Relaxed surfaces of Ca5As3 (P63/mcm)

Miller indices refer to the conventional cell with roughly a = 8.4 Å, c = 6.7 Å. A slab's termination, or an adsorbate's site, needn't be the most stable one. Unless it was free, the lattice is the bulk crystal's, which may come from another functional.

A (0001) slab (12 As and 20 Ca atoms, net moment 2 μB), relaxed in r2SCAN+rVV10 with the first 16 atoms held:
32
Lattice="8.4588 0 0 -4.2294 7.3256 0 0 0 26.7834" pbc="T T F"
Ca 2.147 0 10.871
As 5.165 0 10.871
Ca -1.074 1.86 10.871
As 1.647 2.853 10.871
As -2.582 4.473 10.871
Ca 3.156 5.466 10.871
Ca 4.229 2.442 12.551
Ca 0 4.884 12.551
As 3.294 0 14.232
Ca 6.311 0 14.232
Ca 1.074 1.86 14.232
As -1.647 2.853 14.232
As 2.582 4.473 14.232
Ca -3.156 5.466 14.232
Ca 4.229 2.442 15.912
Ca 0 4.884 15.912
Ca 5.908 0 7.377
Ca 1.276 2.209 7.377
Ca -2.954 5.116 7.377
As 2.988 0 7.81
As -1.494 2.588 7.81
As 2.735 4.738 7.81
Ca 4.229 2.442 9.115
Ca 0 4.884 9.115
Ca 2.102 0 17.325
Ca -1.051 1.82 17.325
Ca 3.178 5.505 17.325
As 5.061 0 17.837
As 1.699 2.942 17.837
As -2.531 4.383 17.837
Ca 4.229 2.442 19.389
Ca 0 4.884 19.389

A (0001) slab (12 As and 20 Ca atoms, net moment 2 μB), relaxed in r2SCAN+rVV10:
32
Lattice="8.4588 0 0 -4.2294 7.3256 0 0 0 28.4638" pbc="T T F"
Ca 4.229 2.442 7.686
As 5.176 0.127 9.159
As 1.751 2.779 9.159
As 5.761 4.419 9.159
Ca -1.043 1.935 9.47
Ca 3.075 5.455 9.47
Ca -2.032 7.262 9.47
Ca 0 4.884 10.657
Ca 4.229 2.442 10.947
As -1.627 2.875 12.543
As 2.553 4.479 12.543
As -0.926 7.297 12.543
Ca 6.321 0.012 12.613
Ca 1.079 1.845 12.613
Ca 5.288 5.468 12.613
Ca 0 4.884 14.163
Ca 4.229 2.442 14.301
As 5.156 0.029 15.921
Ca -1.058 1.857 15.851
As 1.676 2.846 15.921
As 5.856 4.451 15.921
Ca 3.15 5.481 15.851
Ca -2.092 7.313 15.851
Ca 0 4.884 17.517
Ca 4.229 2.442 17.807
Ca 6.262 0.064 18.994
Ca 1.154 1.871 18.994
Ca 5.273 5.391 18.994
As -1.531 2.906 19.305
As 2.478 4.546 19.305
As -0.947 7.199 19.305
Ca 0 4.884 20.778

A (10-12) slab (24 As and 40 Ca atoms, net moment 4 μB), relaxed in r2SCAN+rVV10:
64
Lattice="8.4588 0 0 0 16.1195 0 0 0 26.5637" pbc="T T F"
As 1.405 6.031 7.747
As 2.825 14.091 7.747
Ca 3.959 0.545 8.091
Ca 0.271 8.605 8.091
Ca 7.264 5.174 8.16
Ca 5.424 13.234 8.16
As 5.088 3.355 8.67
As 7.6 11.415 8.67
Ca 2.196 3.642 8.956
Ca 3.958 6.466 8.971
Ca 2.033 11.702 8.956
Ca 0.272 14.526 8.971
Ca 7.318 1.894 9.769
Ca 5.37 9.954 9.769
As 1.62 0.99 9.975
As 2.609 9.05 9.975
As 6.663 7.386 10.077
As 6.025 15.445 10.077
Ca 0.984 6.553 10.918
Ca 3.246 14.613 10.918
Ca 4.186 1.973 11.25
Ca 0.043 10.032 11.25
As 3.262 4.916 11.759
Ca 6.265 4.937 11.784
As 0.967 12.976 11.759
Ca 6.423 12.996 11.784
Ca 4.205 7.779 12.225
Ca 0.024 15.839 12.225
Ca 1.01 3.234 12.462
Ca 3.219 11.294 12.462
As 6.758 2.227 12.86
As 5.93 10.286 12.86
As 2.529 0.926 13.703
As 1.701 8.986 13.703
Ca 7.449 7.978 14.101
Ca 5.24 16.038 14.101
Ca 4.254 3.433 14.339
Ca 8.434 11.493 14.339
Ca 2.194 6.276 14.78
As 5.197 6.296 14.805
Ca 2.036 14.335 14.78
As 7.491 14.356 14.805
Ca 8.416 1.18 15.313
Ca 4.273 9.24 15.313
Ca 7.475 4.659 15.646
Ca 5.213 12.719 15.646
As 1.795 3.827 16.486
As 2.434 11.886 16.486
As 5.849 2.162 16.588
As 6.839 10.222 16.588
Ca 3.089 1.259 16.794
Ca 1.141 9.318 16.794
Ca 4.501 4.746 17.593
Ca 6.262 7.57 17.608
Ca 8.187 12.806 17.593
Ca 6.426 15.63 17.608
As 3.371 7.857 17.894
As 0.859 15.917 17.894
Ca 1.195 6.038 18.404
Ca 3.035 14.098 18.404
Ca 8.188 2.607 18.473
Ca 4.5 10.667 18.473
As 7.054 5.181 18.817
As 5.634 13.241 18.817

A (10-13) slab (30 As and 50 Ca atoms, net moment 6 μB), relaxed in r2SCAN+rVV10 with the first 32 atoms held:
80
Lattice="8.4588 0 0 4.2294 22.9817 0 0 0 26.3892" pbc="T T F"
As 2.582 7.718 11.322
Ca 8.459 13.272 11.38
As 5.165 18.434 11.558
Ca 10.606 18.434 11.558
Ca 4.229 0.614 11.737
As 6.812 6.169 11.795
Ca 1.074 5.219 12.086
Ca 7.385 16.656 12.102
As 10.106 15.706 12.393
Ca 4.229 21.261 12.451
As 3.294 3.441 12.63
Ca 6.311 3.441 12.63
Ca 8.459 8.602 12.808
As 5.877 14.157 12.867
Ca 1.074 1.662 13.174
Ca 3.156 13.207 13.157
As 6.812 0.713 13.464
Ca 4.229 6.267 13.523
Ca 6.377 11.429 13.701
As 9.394 11.429 13.701
Ca 4.229 16.591 13.88
As 6.812 22.145 13.938
Ca 3.156 9.651 14.245
Ca 9.533 21.196 14.228
As 5.877 8.701 14.536
Ca 8.459 14.255 14.594
Ca 6.311 19.417 14.772
As 11.753 19.417 14.772
Ca 4.229 1.597 14.951
As 1.647 7.152 15.009
Ca 7.385 6.202 15.3
Ca 9.533 17.639 15.316
As 6.947 19.993 7.839
Ca 9.59 19.319 7.964
Ca 5.983 17.327 8.129
Ca 8.061 22.581 8.461
As 11.565 17.515 8.57
As 1.357 5.091 8.868
Ca 9.759 15.309 8.903
Ca 7.209 4.305 9.213
Ca 4.406 20.206 9.158
As 5.086 2.352 9.405
As 6.988 15.011 9.391
Ca 8.622 7.601 9.529
Ca 2.184 2.597 9.754
Ca 5.542 12.46 9.844
Ca 3.958 5.433 10.001
As 2.783 13.091 10.002
Ca 7.318 0.742 10.216
As 10.145 21.181 10.332
As 5.814 22.81 10.38
As 7.513 10.334 10.507
Ca 4.276 15.598 10.581
Ca 1.995 10.563 10.794
Ca 7.365 20.208 10.968
Ca 5.323 8.719 11.315
Ca 2.082 4.331 15.473
Ca 4.246 22.256 15.674
As 11.088 15.069 16.001
Ca 7.36 2.63 16.141
Ca 5.36 14.118 16.056
As 6.705 16.722 16.058
As 5.002 4.466 16.155
Ca 8.731 9.513 16.307
Ca 10.498 12.305 16.586
As 1.667 1.703 16.709
Ca 3.962 7.314 16.863
As 7.584 12.532 16.941
Ca 5.492 10.543 17.183
Ca 7.441 22.147 17.168
Ca 3.981 17.492 17.283
As 5.967 0.341 17.426
As 2.854 9.819 17.498
Ca 10.7 20.364 17.792
Ca 8.782 15.267 17.9
As 5.172 20.588 18.001
Ca 7.34 18.677 18.236
Ca 4.065 2.529 18.266
As 9.926 17.79 18.591
Ca 0.274 0.317 18.914

A (11-21) slab (18 As and 30 Ca atoms, net moment 2.7 μB), relaxed in r2SCAN+rVV10 with the first 22 atoms held:
48
Lattice="10.8044 0 0 0.8708 10.7693 0 0 0 25.787" pbc="T T F"
Ca 7.493 0.268 11.104
Ca 3.977 1.138 11.117
Ca 6.909 3.843 11.09
Ca 1.455 3.872 11.117
Ca 4.387 6.577 11.09
Ca 0.871 7.447 11.104
Ca 8.159 7.526 11.971
As 9.898 5.248 12.394
As 6.029 9.442 12.394
As 10.699 9.869 12.79
Ca 9.584 2.196 12.893
Ca 2.962 9.376 12.893
As 1.847 1.704 12.997
As 6.517 2.13 13.393
As 2.648 6.324 13.393
Ca 4.387 4.046 13.816
Ca 4.182 0.535 14.683
Ca 0.871 4.125 14.683
Ca 8.159 4.996 14.697
Ca 5.637 7.73 14.697
Ca 11.091 7.7 14.67
Ca 8.569 10.434 14.67
Ca 2.841 0.533 7.826
Ca 8.289 0.711 7.882
Ca 1.323 8.202 7.857
Ca 4.408 4.186 8.475
As 5.528 1.241 8.626
As 1.837 5.609 8.897
Ca 9.52 5.363 9.215
Ca 6.331 8.927 9.192
As 9.561 8.857 9.238
As 6.582 6.031 9.335
As 3.283 9.272 9.813
As 9.301 2.451 9.931
Ca 0.197 0.243 10.368
Ca 0.674 0.56 15.419
As 3.245 9.122 15.856
As 9.263 2.3 15.974
As 2.985 2.715 16.549
As 5.964 5.542 16.452
Ca 6.215 2.645 16.595
Ca 3.026 6.21 16.572
As 10.709 5.964 16.89
As 7.018 10.332 17.161
Ca 8.138 7.387 17.312
Ca 3.387 0.092 17.905
Ca 0.418 3.37 17.93
Ca 8.834 0.27 17.961
